Relaxed structures from a DFT study of CHCHCHCCCHO adsorbed on Ir(211)

They can include metastable forms and reference structures, such as a clean host or a free molecule. Learned potentials proposed many of the starting structures, and made any amorphous part.

A slab (C6H4Ir72O), relaxed in rev-vdW-DF2 with the first 36 atoms held:
83
Lattice="10.5678 0 0 -2.1136 10.3543 0 0 0 25" pbc="T T F"
Ir 9.511 0.863 6
Ir 7.397 2.589 6
Ir 5.284 4.314 6
Ir 3.17 6.04 6
Ir 1.057 7.766 6
Ir -1.057 9.492 6
Ir 3.523 0 6.788
Ir 1.409 1.726 6.788
Ir -0.705 3.451 6.788
Ir 7.75 5.177 6.788
Ir 5.636 6.903 6.788
Ir 3.523 8.629 6.788
Ir 5.988 0.863 7.575
Ir 3.875 2.589 7.575
Ir 1.761 4.314 7.575
Ir -0.352 6.04 7.575
Ir 8.102 7.766 7.575
Ir 5.988 9.492 7.575
Ir 0 0 8.363
Ir 8.454 1.726 8.363
Ir 6.341 3.451 8.363
Ir 4.227 5.177 8.363
Ir 2.114 6.903 8.363
Ir 0 8.629 8.363
Ir 2.466 0.863 9.151
Ir 0.352 2.589 9.151
Ir 8.806 4.314 9.151
Ir 6.693 6.04 9.151
Ir 4.579 7.766 9.151
Ir 2.466 9.492 9.151
Ir 7.045 0 9.938
Ir 4.932 1.726 9.938
Ir 2.818 3.451 9.938
Ir 0.705 5.177 9.938
Ir -1.409 6.903 9.938
Ir 7.045 8.629 9.938
Ir 9.496 0.841 10.715
Ir 7.387 2.575 10.715
Ir 5.263 4.299 10.72
Ir 3.156 6.02 10.721
Ir 1.042 7.749 10.72
Ir -1.07 9.468 10.719
Ir 9.855 3.437 11.442
Ir 1.396 1.697 11.454
Ir 7.73 5.161 11.455
Ir 5.608 6.888 11.477
Ir 3.506 8.606 11.476
Ir 1.393 10.347 11.459
Ir 5.996 0.866 12.245
Ir 3.912 2.571 12.317
Ir 1.778 4.311 12.259
Ir -0.356 6.052 12.252
Ir 8.097 7.788 12.284
Ir 5.995 9.496 12.283
Ir 8.465 1.728 13.101
Ir 6.348 3.466 13.112
Ir 4.233 5.178 13.137
Ir 2.107 6.885 13.136
Ir 8.447 10.353 13.124
Ir -0.006 8.644 13.155
Ir 2.416 0.862 13.758
Ir 0.33 2.587 13.775
Ir 8.806 4.293 13.769
Ir 6.705 6.017 13.771
Ir 2.399 9.425 13.8
Ir 4.56 7.729 13.871
Ir 2.725 3.389 14.514
Ir 0.652 5.109 14.498
Ir 9.132 6.817 14.502
Ir 7.086 0.023 14.592
Ir 7.031 8.544 14.569
Ir 4.831 1.766 14.65
C 3.201 9.549 15.646
C 4.314 8.676 15.757
C 6.693 1.572 15.857
H 7.369 2.42 15.985
C 4.746 0.309 16.426
O 6.467 8.179 16.569
C 5.566 1.435 16.721
C 5.224 8.316 16.799
H 3.778 0.165 16.912
H 5.302 2.166 17.49
H 4.881 8.105 17.825

A slab (C6H4Ir72O), relaxed in rev-vdW-DF2 with the first 36 atoms held:
83
Lattice="10.5678 0 0 -2.1136 10.3543 0 0 0 25" pbc="T T F"
Ir 9.511 0.863 6
Ir 7.397 2.589 6
Ir 5.284 4.314 6
Ir 3.17 6.04 6
Ir 1.057 7.766 6
Ir -1.057 9.492 6
Ir 3.523 0 6.788
Ir 1.409 1.726 6.788
Ir -0.705 3.451 6.788
Ir 7.75 5.177 6.788
Ir 5.636 6.903 6.788
Ir 3.523 8.629 6.788
Ir 5.988 0.863 7.575
Ir 3.875 2.589 7.575
Ir 1.761 4.314 7.575
Ir -0.352 6.04 7.575
Ir 8.102 7.766 7.575
Ir 5.988 9.492 7.575
Ir 0 0 8.363
Ir 8.454 1.726 8.363
Ir 6.341 3.451 8.363
Ir 4.227 5.177 8.363
Ir 2.114 6.903 8.363
Ir 0 8.629 8.363
Ir 2.466 0.863 9.151
Ir 0.352 2.589 9.151
Ir 8.806 4.314 9.151
Ir 6.693 6.04 9.151
Ir 4.579 7.766 9.151
Ir 2.466 9.492 9.151
Ir 7.045 0 9.938
Ir 4.932 1.726 9.938
Ir 2.818 3.451 9.938
Ir 0.705 5.177 9.938
Ir -1.409 6.903 9.938
Ir 7.045 8.629 9.938
Ir 9.492 0.838 10.718
Ir 7.387 2.573 10.708
Ir 5.274 4.295 10.704
Ir 3.152 6.023 10.698
Ir 1.037 7.75 10.718
Ir -1.076 9.483 10.716
Ir 1.383 1.708 11.462
Ir 9.849 3.427 11.466
Ir 7.728 5.166 11.49
Ir 5.608 6.863 11.472
Ir 3.486 8.593 11.464
Ir 1.384 10.333 11.463
Ir 1.766 4.323 12.236
Ir 5.994 0.868 12.252
Ir 3.875 2.595 12.254
Ir -0.348 6.041 12.266
Ir 8.105 7.754 12.272
Ir 6.003 9.493 12.256
Ir 0.017 0.009 13.134
Ir 8.462 1.734 13.138
Ir 6.332 3.432 13.093
Ir 4.233 5.208 13.128
Ir -0.001 8.63 13.111
Ir 2.128 6.928 13.253
Ir 2.454 0.863 13.791
Ir 0.347 2.588 13.794
Ir 8.764 4.265 13.776
Ir 4.618 7.836 13.778
Ir 2.458 9.515 13.789
Ir 6.684 6.019 13.875
Ir 4.885 1.662 14.499
Ir 2.793 3.401 14.515
Ir 7.023 8.592 14.507
Ir 4.89 10.328 14.505
Ir 0.649 5.118 14.583
Ir 9.129 6.827 14.568
C 3.617 5.326 15.097
C 2.372 6.106 15.239
O 5.909 5.439 15.852
C 4.677 5.308 16.086
C -0.187 6.255 16.135
C 2.095 7.04 16.329
H -0.887 5.763 16.835
C 0.807 7.112 16.762
H 2.902 7.636 16.767
H 4.399 5.156 17.147
H 0.519 7.762 17.595

A slab (C6H4Ir72O), relaxed in rev-vdW-DF2 with the first 36 atoms held:
83
Lattice="10.5678 0 0 -2.1136 10.3543 0 0 0 25" pbc="T T F"
Ir 9.511 0.863 6
Ir 7.397 2.589 6
Ir 5.284 4.314 6
Ir 3.17 6.04 6
Ir 1.057 7.766 6
Ir -1.057 9.492 6
Ir 3.523 0 6.788
Ir 1.409 1.726 6.788
Ir -0.705 3.451 6.788
Ir 7.75 5.177 6.788
Ir 5.636 6.903 6.788
Ir 3.523 8.629 6.788
Ir 5.988 0.863 7.575
Ir 3.875 2.589 7.575
Ir 1.761 4.314 7.575
Ir -0.352 6.04 7.575
Ir 8.102 7.766 7.575
Ir 5.988 9.492 7.575
Ir 0 0 8.363
Ir 8.454 1.726 8.363
Ir 6.341 3.451 8.363
Ir 4.227 5.177 8.363
Ir 2.114 6.903 8.363
Ir 0 8.629 8.363
Ir 2.466 0.863 9.151
Ir 0.352 2.589 9.151
Ir 8.806 4.314 9.151
Ir 6.693 6.04 9.151
Ir 4.579 7.766 9.151
Ir 2.466 9.492 9.151
Ir 7.045 0 9.938
Ir 4.932 1.726 9.938
Ir 2.818 3.451 9.938
Ir 0.705 5.177 9.938
Ir -1.409 6.903 9.938
Ir 7.045 8.629 9.938
Ir 9.501 0.844 10.704
Ir 7.384 2.571 10.7
Ir 5.255 4.297 10.703
Ir 3.156 6.024 10.721
Ir 1.05 7.76 10.695
Ir -1.071 9.471 10.712
Ir 1.385 1.705 11.497
Ir 9.853 3.43 11.475
Ir 7.718 5.144 11.456
Ir 5.598 6.858 11.476
Ir 3.505 8.606 11.453
Ir 1.389 10.335 11.462
Ir -0.346 6.044 12.243
Ir 5.992 0.865 12.256
Ir 3.874 2.585 12.25
Ir 1.768 4.301 12.272
Ir 8.107 7.769 12.256
Ir 6.004 9.506 12.252
Ir 8.468 1.722 13.128
Ir 6.33 3.509 13.118
Ir 2.115 6.911 13.115
Ir 0.01 8.613 13.121
Ir -2.106 10.343 13.094
Ir 4.256 5.221 13.308
Ir 2.47 0.824 13.785
Ir 8.823 4.311 13.848
Ir 6.732 6.091 13.795
Ir 4.567 7.8 13.78
Ir 2.447 9.476 13.788
Ir 0.365 2.556 13.885
Ir 0.657 5.152 14.497
Ir 9.131 6.848 14.503
Ir 7.002 8.594 14.506
Ir 4.887 10.242 14.517
Ir 4.906 1.604 14.578
Ir 2.753 3.388 14.557
C 8.059 2.634 14.996
C 6.637 2.953 15.038
C 4.004 4.898 15.314
O -0.365 2.103 15.874
H 3.505 5.71 15.856
C 8.957 2.24 16.047
C 5.672 2.992 16.089
C 4.483 3.826 16.143
H 5.937 2.515 17.041
H 8.582 2.06 17.071
H 3.995 3.783 17.125

A slab (C6H4Ir72O), relaxed in rev-vdW-DF2 with the first 36 atoms held:
83
Lattice="10.5678 0 0 -2.1136 10.3543 0 0 0 25" pbc="T T F"
Ir 9.511 0.863 6
Ir 7.397 2.589 6
Ir 5.284 4.314 6
Ir 3.17 6.04 6
Ir 1.057 7.766 6
Ir -1.057 9.492 6
Ir 3.523 0 6.788
Ir 1.409 1.726 6.788
Ir -0.705 3.451 6.788
Ir 7.75 5.177 6.788
Ir 5.636 6.903 6.788
Ir 3.523 8.629 6.788
Ir 5.988 0.863 7.575
Ir 3.875 2.589 7.575
Ir 1.761 4.314 7.575
Ir -0.352 6.04 7.575
Ir 8.102 7.766 7.575
Ir 5.988 9.492 7.575
Ir 0 0 8.363
Ir 8.454 1.726 8.363
Ir 6.341 3.451 8.363
Ir 4.227 5.177 8.363
Ir 2.114 6.903 8.363
Ir 0 8.629 8.363
Ir 2.466 0.863 9.151
Ir 0.352 2.589 9.151
Ir 8.806 4.314 9.151
Ir 6.693 6.04 9.151
Ir 4.579 7.766 9.151
Ir 2.466 9.492 9.151
Ir 7.045 0 9.938
Ir 4.932 1.726 9.938
Ir 2.818 3.451 9.938
Ir 0.705 5.177 9.938
Ir -1.409 6.903 9.938
Ir 7.045 8.629 9.938
Ir 9.505 0.846 10.719
Ir 7.388 2.57 10.716
Ir 5.268 4.295 10.714
Ir 3.155 6.022 10.715
Ir 1.045 7.745 10.718
Ir -1.073 9.472 10.724
Ir 1.4 1.705 11.45
Ir 9.854 3.433 11.453
Ir 7.713 5.16 11.49
Ir 5.614 6.877 11.487
Ir 3.516 8.604 11.467
Ir 1.394 10.33 11.452
Ir 5.997 0.86 12.262
Ir 3.895 2.585 12.27
Ir 1.779 4.31 12.262
Ir -0.347 6.046 12.251
Ir 8.084 7.774 12.279
Ir 5.993 9.51 12.262
Ir 0.008 0.005 13.142
Ir 8.476 1.729 13.125
Ir 6.344 3.429 13.099
Ir 4.218 5.158 13.106
Ir -0.001 8.627 13.148
Ir 2.126 6.906 13.152
Ir 2.462 0.846 13.781
Ir 0.349 2.581 13.779
Ir 8.824 4.301 13.778
Ir 4.56 7.728 13.82
Ir 2.423 9.463 13.755
Ir 6.704 5.977 13.857
Ir 2.769 3.368 14.507
Ir 0.667 5.108 14.502
Ir 9.156 6.836 14.504
Ir 7.021 8.564 14.524
Ir 6.987 0.025 14.595
Ir 4.875 1.642 14.576
C 5.431 7.924 15.778
O 6.146 5.67 15.918
C 6.3 1.349 16.07
H 6.83 2.316 16.164
C 4.955 9.193 16.202
C 5.612 6.678 16.462
C 6.094 0.659 17.33
C 4.412 9.712 17.413
H 5.281 6.553 17.51
H 5.663 1.186 18.187
H 4.322 9.113 18.324

A slab (C6H4Ir72O), relaxed in rev-vdW-DF2 with the first 36 atoms held:
83
Lattice="10.5678 0 0 -2.1136 10.3543 0 0 0 25" pbc="T T F"
Ir 9.511 0.863 6
Ir 7.397 2.589 6
Ir 5.284 4.314 6
Ir 3.17 6.04 6
Ir 1.057 7.766 6
Ir -1.057 9.492 6
Ir 3.523 0 6.788
Ir 1.409 1.726 6.788
Ir -0.705 3.451 6.788
Ir 7.75 5.177 6.788
Ir 5.636 6.903 6.788
Ir 3.523 8.629 6.788
Ir 5.988 0.863 7.575
Ir 3.875 2.589 7.575
Ir 1.761 4.314 7.575
Ir -0.352 6.04 7.575
Ir 8.102 7.766 7.575
Ir 5.988 9.492 7.575
Ir 0 0 8.363
Ir 8.454 1.726 8.363
Ir 6.341 3.451 8.363
Ir 4.227 5.177 8.363
Ir 2.114 6.903 8.363
Ir 0 8.629 8.363
Ir 2.466 0.863 9.151
Ir 0.352 2.589 9.151
Ir 8.806 4.314 9.151
Ir 6.693 6.04 9.151
Ir 4.579 7.766 9.151
Ir 2.466 9.492 9.151
Ir 7.045 0 9.938
Ir 4.932 1.726 9.938
Ir 2.818 3.451 9.938
Ir 0.705 5.177 9.938
Ir -1.409 6.903 9.938
Ir 7.045 8.629 9.938
Ir 9.498 0.851 10.709
Ir 7.373 2.575 10.731
Ir 5.276 4.288 10.73
Ir 3.16 6.023 10.712
Ir 1.046 7.747 10.714
Ir -1.064 9.483 10.71
Ir 1.391 1.701 11.463
Ir 9.837 3.435 11.454
Ir 7.721 5.147 11.465
Ir 5.624 6.869 11.459
Ir 3.511 8.605 11.451
Ir 1.389 10.321 11.459
Ir -0.357 6.046 12.239
Ir 5.996 9.505 12.246
Ir 5.99 0.883 12.28
Ir 3.906 2.582 12.293
Ir 1.779 4.323 12.255
Ir 8.107 7.767 12.257
Ir 10.549 0.005 13.127
Ir 8.457 1.746 13.136
Ir 4.225 5.186 13.115
Ir 2.127 6.898 13.143
Ir -0.012 8.618 13.134
Ir 6.316 3.447 13.511
Ir 2.437 0.828 13.774
Ir 0.34 2.577 13.778
Ir 8.843 4.302 13.78
Ir 6.7 6.056 13.847
Ir 4.57 7.755 13.767
Ir 2.446 9.444 13.769
Ir 2.721 3.379 14.499
Ir 0.657 5.12 14.49
Ir 4.896 10.244 14.486
Ir 4.806 1.558 14.57
Ir -1.406 6.9 14.572
Ir 6.999 8.61 14.576
C 6.327 3.948 15.511
C 6.63 5.308 15.691
C 8.259 7.92 16.116
O 5.476 1.933 16.444
H -1.704 8.743 16.526
C 6.036 3.09 16.574
C 6.764 6.027 16.906
C 7.45 7.217 17.076
H 6.268 3.376 17.611
H 6.309 5.592 17.803
H 7.429 7.644 18.087
